Relaxed surfaces of MgHf5N6 (C2/m)

Miller indices refer to the conventional cell with roughly a = 5.5 Å, b = 9.6 Å, c = 5.5 Å, beta = 109.5°. A slab's termination, or an adsorbate's site, needn't be the most stable one. Unless it was free, the lattice is the bulk crystal's, which may come from another functional.

A (131) slab (20 Hf, 4 Mg and 24 N atoms), relaxed in r2SCAN:
48
Lattice="7.1123 0 0 2.853 8.5377 0 0 0 21.7973" pbc="T T F"
N 2.856 1.41 7.473
N 5.71 2.86 7.487
N 1.449 4.263 7.513
N 4.332 5.674 7.542
Mg 2.151 6.394 7.525
N 7.093 7.101 7.521
N 2.858 8.534 7.47
Hf 4.997 0.697 7.634
Hf 0.73 2.127 7.635
Hf 3.565 3.551 7.643
Hf 6.448 4.978 7.637
Hf 4.97 7.831 7.636
N 4.93 0.722 9.705
N 0.773 2.102 9.689
N 3.567 3.51 9.698
N 6.393 4.984 9.738
N 2.151 6.407 9.698
N 5.023 7.849 9.704
Mg 2.85 1.412 9.784
Hf 5.722 2.825 9.843
Hf 7.185 7.101 9.835
Hf 2.859 8.513 9.793
Hf 1.448 4.277 9.851
Hf 4.22 5.71 9.861
Hf 5.042 0.686 11.936
Hf 7.814 2.119 11.946
Hf 3.541 3.571 11.954
Mg 6.413 4.984 12.014
Hf 9.257 6.42 12.004
Hf 4.93 7.832 11.962
N 2.87 1.412 12.059
N 5.695 2.886 12.099
N 8.49 4.294 12.108
N 4.333 5.674 12.093
N 7.093 7.085 12.093
N 2.852 8.526 12.099
Hf 2.814 1.418 14.16
Hf 5.697 2.844 14.154
Hf 8.533 4.269 14.162
Hf 4.266 5.699 14.163
Hf 7.146 7.103 14.161
Mg 7.112 0.002 14.272
N 4.931 0.722 14.255
N 7.813 2.133 14.285
N 3.552 3.536 14.311
N 6.407 4.986 14.324
N 2.145 6.4 14.327
N 5.023 7.832 14.276

A (131) slab with H added as an adsorbate (1 H, 20 Hf, 4 Mg and 24 N atoms), relaxed in r2SCAN with the first 24 atoms held:
49
Lattice="7.1123 0 0 2.853 8.5377 0 0 0 21.7973" pbc="T T F"
N 2.856 1.41 6.223
N 5.71 2.86 6.237
N 2.858 8.534 6.22
N 1.449 4.263 6.263
N 4.332 5.674 6.292
Mg 2.151 6.394 6.275
N 7.093 7.101 6.271
Hf 4.997 0.697 6.384
Hf 0.73 2.127 6.385
Hf 3.565 3.551 6.393
Hf 6.448 4.978 6.387
Hf 4.97 7.831 6.386
N 0.773 2.102 8.439
N 3.567 3.51 8.448
N 2.151 6.407 8.448
N 4.93 0.722 8.455
Mg 2.85 1.412 8.534
N 6.393 4.984 8.488
N 5.023 7.849 8.454
Hf 2.859 8.513 8.543
Hf 5.722 2.825 8.593
Hf 1.448 4.277 8.601
Hf 4.22 5.71 8.611
Hf 7.185 7.101 8.585
Hf 5.007 0.701 10.7
Hf 0.728 2.101 10.716
Hf 3.554 3.529 10.705
Hf 2.153 6.431 10.748
Hf 4.964 7.858 10.721
N 2.862 1.419 10.771
Mg 6.414 4.98 10.773
N 2.865 8.528 10.842
N 5.709 2.886 10.858
N 8.514 4.287 10.871
N 4.321 5.675 10.859
N 7.104 7.076 10.853
Hf 5.695 2.833 12.916
Hf 1.428 4.267 12.928
Hf 4.281 5.701 12.916
Hf 7.153 7.112 12.922
Mg 0.006 0.003 13.026
N 4.946 0.718 12.979
N 7.82 2.137 12.992
N 3.556 3.541 13.017
N 5.03 7.82 13.006
N 6.416 4.98 13.075
N 2.159 6.394 13.054
Hf 2.816 1.399 13.196
H 2.834 1.455 15.09

A (131) slab with H added as an adsorbate (1 H, 20 Hf, 4 Mg and 24 N atoms), relaxed in r2SCAN with the first 24 atoms held:
49
Lattice="7.1123 0 0 2.853 8.5377 0 0 0 21.7973" pbc="T T F"
N 2.856 1.41 6.223
N 5.71 2.86 6.237
N 2.858 8.534 6.22
N 1.449 4.263 6.263
N 4.332 5.674 6.292
Mg 2.151 6.394 6.275
N 7.093 7.101 6.271
Hf 4.997 0.697 6.384
Hf 0.73 2.127 6.385
Hf 3.565 3.551 6.393
Hf 6.448 4.978 6.387
Hf 4.97 7.831 6.386
N 0.773 2.102 8.439
N 3.567 3.51 8.448
N 2.151 6.407 8.448
N 4.93 0.722 8.455
Mg 2.85 1.412 8.534
N 6.393 4.984 8.488
N 5.023 7.849 8.454
Hf 2.859 8.513 8.543
Hf 5.722 2.825 8.593
Hf 1.448 4.277 8.601
Hf 4.22 5.71 8.611
Hf 7.185 7.101 8.585
Hf 5.034 0.672 10.695
Hf 7.809 2.115 10.702
Hf 3.568 3.574 10.701
Hf 4.977 7.81 10.73
N 2.864 1.417 10.822
N 5.708 2.893 10.847
Mg 6.431 5.017 10.8
Hf 9.232 6.442 10.76
N 7.102 7.087 10.839
N 2.871 8.523 10.84
N 8.516 4.292 10.873
N 4.318 5.677 10.86
Hf 2.825 1.411 12.924
Hf 5.705 2.845 12.904
Hf 8.533 4.272 12.93
Hf 4.291 5.705 12.93
Mg 0.01 0.003 13.029
N 4.944 0.736 12.981
N 0.713 2.136 13.017
N 3.559 3.541 13.044
N 2.167 6.392 13.027
N 5.021 7.837 12.99
N 6.417 4.971 13.05
Hf 7.165 7.128 13.166
H 7.134 7.13 15.076
